Relaxed surfaces of Cu2Cd (P63/mmc)

Miller indices refer to the conventional cell with roughly a = 5.0 Å, c = 7.9 Å. A slab's termination, or an adsorbate's site, needn't be the most stable one. Unless it was free, the lattice is the bulk crystal's, which may come from another functional.

A (0001) slab (8 Cd and 16 Cu atoms), relaxed in r2SCAN with the first 12 atoms held:
24
Lattice="4.9732 0 0 -2.4866 4.3069 0 0 0 28.879" pbc="T T F"
Cu 1.256 0.725 6.057
Cu 3.717 0.725 6.057
Cu 2.487 2.856 6.057
Cd 0 2.871 7.288
Cu 0 0 7.981
Cd 2.487 1.436 8.506
Cu 0 1.452 9.942
Cu -1.229 3.581 9.942
Cu 1.229 3.581 9.942
Cd 2.487 1.436 11.449
Cu 0 0 11.943
Cd 0 2.871 12.436
Cu 1.26 0.728 13.931
Cu 3.713 0.728 13.931
Cu 2.487 2.852 13.931
Cd 0 2.871 15.428
Cu 0 0 15.909
Cd 2.487 1.436 16.434
Cu 0 1.441 17.896
Cu -1.238 3.586 17.896
Cu 1.238 3.586 17.896
Cd 2.487 1.436 19.539
Cu 0 0 19.921
Cd 0 2.871 20.258

A (0001) slab with S added as an adsorbate (24 Cd, 48 Cu and 1 S atoms), relaxed in r2SCAN with the first 36 atoms held:
73
Lattice="0 8.6138 0 -7.4597 4.3069 0 0 0 28.879" pbc="T T F"
Cd -4.973 2.871 6.095
Cd 0 2.871 6.095
Cd -2.487 7.178 6.095
Cu 0 0 6.434
Cu -2.487 4.307 6.434
Cu -4.973 8.614 6.434
Cd -2.487 1.436 6.825
Cd -4.973 5.743 6.825
Cd 0 5.743 6.825
Cu 0 1.442 8.457
Cu -6.211 3.586 8.457
Cu -3.736 3.586 8.457
Cu -1.237 3.586 8.457
Cu -2.487 5.749 8.457
Cu -6.222 7.893 8.457
Cu -3.724 7.893 8.457
Cu -1.249 7.893 8.457
Cu -4.973 10.056 8.457
Cd -2.487 1.436 9.942
Cd -4.973 5.743 9.942
Cd 0 5.743 9.942
Cu 0 0 10.435
Cu -2.487 4.307 10.435
Cu -4.973 8.614 10.435
Cd -4.973 2.871 10.928
Cd 0 2.871 10.928
Cd -2.487 7.178 10.928
Cu -1.258 0.726 12.436
Cu -2.487 2.855 12.436
Cu -6.202 5.033 12.436
Cu -3.744 5.033 12.436
Cu -1.229 5.033 12.436
Cu -4.973 7.161 12.436
Cu 0 7.161 12.436
Cu -6.231 9.34 12.436
Cu -3.715 9.34 12.436
Cd -4.983 2.877 13.951
Cd -7.45 7.184 13.951
Cd -2.487 7.167 13.951
Cu -0.007 0.004 14.436
Cu -2.487 4.299 14.436
Cu -4.967 8.618 14.436
Cd -2.487 1.436 14.891
Cd -4.973 5.743 14.884
Cd 0 5.743 14.884
Cu -3.755 3.581 16.432
Cu -1.219 3.581 16.432
Cu -7.455 5.768 16.432
Cu -3.71 7.879 16.432
Cu -1.263 7.879 16.432
Cu -4.978 10.075 16.432
Cu -6.217 3.589 16.472
Cu -2.487 5.742 16.472
Cu -6.216 7.896 16.472
Cd -4.973 5.743 17.83
Cd 0 5.743 17.83
Cd -2.487 1.436 17.877
Cu -0.113 0.065 18.431
Cu -2.487 4.177 18.431
Cu -4.86 8.679 18.431
Cd -4.94 2.852 19.061
Cd -0.033 2.852 19.061
Cd -2.487 7.216 19.061
Cu -6.169 5.005 20.272
Cu -3.737 5.075 20.272
Cu -1.236 5.075 20.272
Cu -5.013 7.147 20.272
Cu -6.264 9.312 20.272
Cu -7.42 11.454 20.272
Cu -1.151 0.664 20.56
Cu -2.487 2.978 20.56
Cu -3.822 9.278 20.56
S -2.487 1.436 22.097

A (0001) slab with S added as an adsorbate (24 Cd, 48 Cu and 1 S atoms), relaxed in r2SCAN with the first 36 atoms held:
73
Lattice="0 8.6138 0 -7.4597 4.3069 0 0 0 28.879" pbc="T T F"
Cd -4.973 2.871 6.095
Cd 0 2.871 6.095
Cd -2.487 7.178 6.095
Cu 0 0 6.434
Cu -2.487 4.307 6.434
Cu -4.973 8.614 6.434
Cd -2.487 1.436 6.825
Cd -4.973 5.743 6.825
Cd 0 5.743 6.825
Cu 0 1.442 8.457
Cu -6.211 3.586 8.457
Cu -3.736 3.586 8.457
Cu -1.237 3.586 8.457
Cu -2.487 5.749 8.457
Cu -6.222 7.893 8.457
Cu -3.724 7.893 8.457
Cu -1.249 7.893 8.457
Cu -4.973 10.056 8.457
Cd -2.487 1.436 9.942
Cd -4.973 5.743 9.942
Cd 0 5.743 9.942
Cu 0 0 10.435
Cu -2.487 4.307 10.435
Cu -4.973 8.614 10.435
Cd -4.973 2.871 10.928
Cd 0 2.871 10.928
Cd -2.487 7.178 10.928
Cu -1.258 0.726 12.436
Cu -2.487 2.855 12.436
Cu -6.202 5.033 12.436
Cu -3.744 5.033 12.436
Cu -1.229 5.033 12.436
Cu -4.973 7.161 12.436
Cu 0 7.161 12.436
Cu -6.231 9.34 12.436
Cu -3.715 9.34 12.436
Cd -4.969 2.869 13.943
Cd 0 2.876 13.943
Cd -2.49 7.176 13.943
Cu 0 0 14.441
Cu -2.487 4.307 14.42
Cu -4.973 8.614 14.42
Cd -2.48 1.432 14.912
Cd -4.979 5.739 14.912
Cd 0 5.75 14.912
Cu 0 1.453 16.448
Cu -6.202 3.58 16.448
Cu -3.74 3.571 16.425
Cu -1.223 3.59 16.425
Cu -2.498 5.76 16.425
Cu -6.237 7.897 16.425
Cu -3.72 7.878 16.425
Cu -1.258 7.887 16.448
Cu -4.962 10.067 16.425
Cd -2.447 1.413 17.893
Cd -5.013 5.72 17.893
Cd 0 5.788 17.893
Cu -2.487 4.307 18.372
Cu -4.973 8.614 18.372
Cu 0 0 18.463
Cd -4.987 2.879 19.029
Cd 0 2.855 19.029
Cd -2.473 7.186 19.029
Cu -2.525 2.876 20.296
Cu -1.228 4.989 20.296
Cu -3.706 5.056 20.296
Cu -4.935 7.183 20.296
Cu -6.231 9.296 20.296
Cu -3.754 9.363 20.296
Cu -1.332 0.769 20.457
Cu -6.128 5.076 20.457
Cu 0 7.076 20.457
S 0 0 22.007
